Relaxed structures: Fd-3m CoAl2O4(110) on Fd-3m Si(110)

1 cell of CoAl2O4(110) on 2 of Si(110), with [1-10] along [001]; the film is strained by −4.8% and −4.8% in the plane and +3.6% along its normal. The learned potential PET-MAD placed the film on the substrate, for up to three pairs of terminations. DFT then relaxed up to 6 Å on each side of the interface, with the rest of the substrate held and the rest of the film rigid, and the same atoms of each slab alone.

The interface (28 Al, 14 Co, 4 H, 56 O and 48 Si atoms), relaxed in r2SCAN+rVV10:
150
Lattice="0 5.431 0 -7.6806 0 0 0 0 57.6" pbc="T T F"
H -7.673 2.223 6.544
H -3.832 2.223 6.544
H -5.749 4.58 6.544
H -1.909 4.58 6.544
Si -5.753 0.02 7.759
Si -1.913 0.02 7.759
Si -7.672 1.355 7.76
Si -3.832 1.355 7.76
Si -7.675 2.723 9.66
Si -3.835 2.723 9.66
Si -5.754 4.077 9.658
Si -1.914 4.077 9.658
Si -5.758 0.004 11.573
Si -1.918 0.004 11.573
Si -7.677 1.359 11.572
Si -3.836 1.359 11.572
Si -3.84 2.716 13.487
Si 0 2.716 13.487
Si -5.76 4.073 13.487
Si -1.92 4.073 13.487
Si -5.76 0 15.407
Si -1.92 0 15.407
Si -3.84 1.358 15.407
Si 0 1.358 15.407
Si -3.84 2.716 17.327
Si 0 2.716 17.327
Si -5.76 4.073 17.327
Si -1.92 4.073 17.327
Si -5.76 0 19.247
Si -1.92 0 19.247
Si -3.84 1.358 19.247
Si 0 1.358 19.247
Si -3.84 2.716 21.167
Si 0 2.716 21.167
Si -5.76 4.073 21.167
Si -1.92 4.073 21.167
Si -5.76 0 23.088
Si -1.92 0 23.088
Si -3.84 1.358 23.088
Si 0 1.358 23.088
Si -0.033 2.767 24.96
Si -5.725 4.037 24.962
Si -3.819 2.652 25.07
Si -1.963 4.092 25.064
Si -5.773 0.04 26.789
Si -0.054 1.293 26.757
Si -3.822 1.364 27.088
Si -1.92 5.369 27.085
Si -5.914 4.06 28.609
Si -7.657 2.532 28.683
Si -3.918 2.889 28.932
Si -1.847 3.926 29.032
O -7.194 1.46 29.96
O -3.853 0.353 30.156
Al -5.663 0.411 30.253
O -1.774 4.428 30.686
Co -6.654 3.078 31.249
Co -0.597 0.394 31.345
Al -3.552 1.717 31.362
Al -3.586 4.476 31.37
O -1.748 1.835 31.548
O -5.498 4.553 31.63
O -5.413 1.622 31.673
O -3.406 3.161 32.619
O -3.603 0.337 32.711
Al -5.465 0.344 33.014
Al -1.657 2.856 33.009
O -7.36 0.312 33.125
O -7.518 3.018 33.1
Co -4.373 3.044 34.345
Co -2.761 0.255 34.418
Al -7.406 1.658 34.424
O -1.606 4.187 34.391
Al -7.426 4.373 34.39
O -5.555 4.53 34.442
O -5.542 1.535 34.462
O -1.605 1.765 34.476
O -7.342 0.3 35.703
O -7.506 3.011 35.703
Al -5.504 0.298 35.904
Al -1.663 3.013 35.903
O -3.666 0.295 36.103
O -3.502 3.016 36.102
Co -0.592 0.29 37.381
O -5.451 1.512 37.381
Al -3.584 1.656 37.381
O -1.717 1.799 37.381
Co -6.576 3.022 37.381
O -1.729 4.212 37.38
Al -3.584 4.371 37.381
O -5.438 4.529 37.38
O -3.666 0.296 38.659
O -3.502 3.015 38.659
Al -5.503 0.297 38.859
Al -1.664 3.013 38.859
O -7.342 0.3 39.058
O -7.506 3.011 39.059
Co -2.736 0.307 40.337
O -5.569 1.497 40.336
Al -7.424 1.655 40.337
O -1.598 1.814 40.336
Co -4.433 3.005 40.337
O -1.611 4.228 40.337
Al -7.425 4.371 40.336
O -5.557 4.514 40.337
O -7.342 0.3 41.615
O -7.506 3.011 41.615
Al -5.504 0.298 41.815
Al -1.663 3.013 41.814
O -3.666 0.295 42.015
O -3.502 3.016 42.014
Co -0.592 0.29 43.293
O -5.451 1.512 43.293
Al -3.584 1.656 43.292
O -1.717 1.799 43.293
Co -6.576 3.022 43.293
O -1.729 4.212 43.292
Al -3.584 4.371 43.293
O -5.438 4.529 43.292
O -3.666 0.296 44.57
O -3.502 3.015 44.571
Al -5.503 0.297 44.77
Al -1.664 3.013 44.771
O -7.342 0.3 44.97
O -7.506 3.011 44.971
Co -2.667 0.299 46.19
O -5.559 1.521 46.221
O -1.604 1.826 46.247
O -1.603 4.202 46.244
O -5.56 4.504 46.22
Al -7.439 1.642 46.259
Co -4.398 3.013 46.264
Al -7.44 4.385 46.259
O -7.487 3.013 47.517
O -7.325 0.298 47.56
Al -5.525 0.297 47.635
O -3.706 0.299 47.805
Al -1.614 3.013 47.809
O -3.504 3.013 48.007
Al -3.453 1.552 49.089
O -1.714 1.743 49.127
Co -6.577 3.014 49.121
O -1.712 4.287 49.122
Al -3.451 4.476 49.088
O -5.364 1.586 49.172
O -5.363 4.442 49.168
Co -0.61 0.3 49.684
Al -5.487 0.297 50.425
O -3.692 0.296 50.454
O -7.03 0.296 51.078

The strained slab of Fd-3m CoAl2O4(110) alone (28 Al, 14 Co and 56 O atoms), relaxed in r2SCAN+rVV10:
98
Lattice="0 5.431 0 -7.6806 0 0 0 0 34.56" pbc="T T F"
O -7.032 4.868 6.685
O -3.734 0.177 6.973
Al -5.524 0.183 7.091
O -5.417 1.806 7.824
Co -0.555 0.288 7.982
Co -6.819 3.248 7.958
Al -3.527 1.6 8.201
O -1.737 1.748 8.218
O -1.722 4.302 8.384
Al -3.463 4.503 8.41
O -5.342 4.5 8.504
O -3.494 2.994 9.4
O -3.721 0.433 9.596
Al -1.607 2.969 9.613
Al -5.498 0.213 9.901
O -7.31 0.312 9.887
O -7.456 3.02 9.861
Co -4.37 2.989 11.145
Co -2.689 0.3 11.236
O -5.559 1.507 11.224
Al -7.423 1.663 11.168
O -1.591 1.818 11.165
O -1.614 4.195 11.194
Al -7.453 4.364 11.179
O -5.563 4.474 11.284
O -7.35 0.293 12.477
O -7.514 3.005 12.476
Al -5.513 0.291 12.677
Al -1.672 3.007 12.676
O -3.674 0.289 12.877
O -3.51 3.009 12.876
Co -0.601 0.283 14.155
O -5.459 1.506 14.155
Al -3.592 1.649 14.154
O -1.725 1.792 14.155
Co -6.585 3.016 14.155
O -1.737 4.206 14.154
Al -3.592 4.364 14.155
O -5.447 4.523 14.154
O -3.674 0.289 15.432
O -3.51 3.009 15.433
Al -5.512 0.291 15.632
Al -1.672 3.007 15.633
O -7.35 0.294 15.832
O -7.515 3.004 15.833
Co -2.744 0.3 17.11
O -5.577 1.49 17.11
Al -7.432 1.649 17.11
O -1.606 1.807 17.11
Co -4.441 2.999 17.11
O -1.619 4.221 17.11
Al -7.433 4.365 17.11
O -5.565 4.508 17.11
O -7.35 0.293 18.389
O -7.514 3.005 18.388
Al -5.513 0.291 18.589
Al -1.672 3.007 18.588
O -3.674 0.289 18.788
O -3.51 3.009 18.788
Co -0.601 0.283 20.066
O -5.459 1.506 20.066
Al -3.592 1.649 20.066
O -1.725 1.792 20.066
Co -6.585 3.016 20.066
O -1.737 4.206 20.066
Al -3.592 4.364 20.066
O -5.447 4.523 20.066
O -3.674 0.289 21.344
O -3.51 3.009 21.344
Al -5.512 0.291 21.544
Al -1.672 3.007 21.545
O -7.35 0.294 21.743
O -7.515 3.004 21.744
Co -2.676 0.292 22.964
O -5.567 1.514 22.995
Al -7.448 1.636 23.033
O -1.613 1.819 23.021
Co -4.407 3.007 23.038
O -1.612 4.196 23.018
Al -7.448 4.379 23.032
O -5.568 4.498 22.994
O -7.334 0.292 24.333
O -7.496 3.007 24.29
Al -5.533 0.291 24.408
O -3.715 0.292 24.579
Al -1.622 3.007 24.583
O -3.512 3.007 24.78
Al -3.461 1.545 25.863
O -5.372 1.579 25.945
O -1.723 1.737 25.901
Co -6.586 3.008 25.895
O -1.72 4.28 25.895
O -5.372 4.436 25.942
Al -3.459 4.47 25.862
Co -0.618 0.294 26.457
Al -5.496 0.29 27.199
O -3.7 0.289 27.227
O -7.038 0.289 27.851
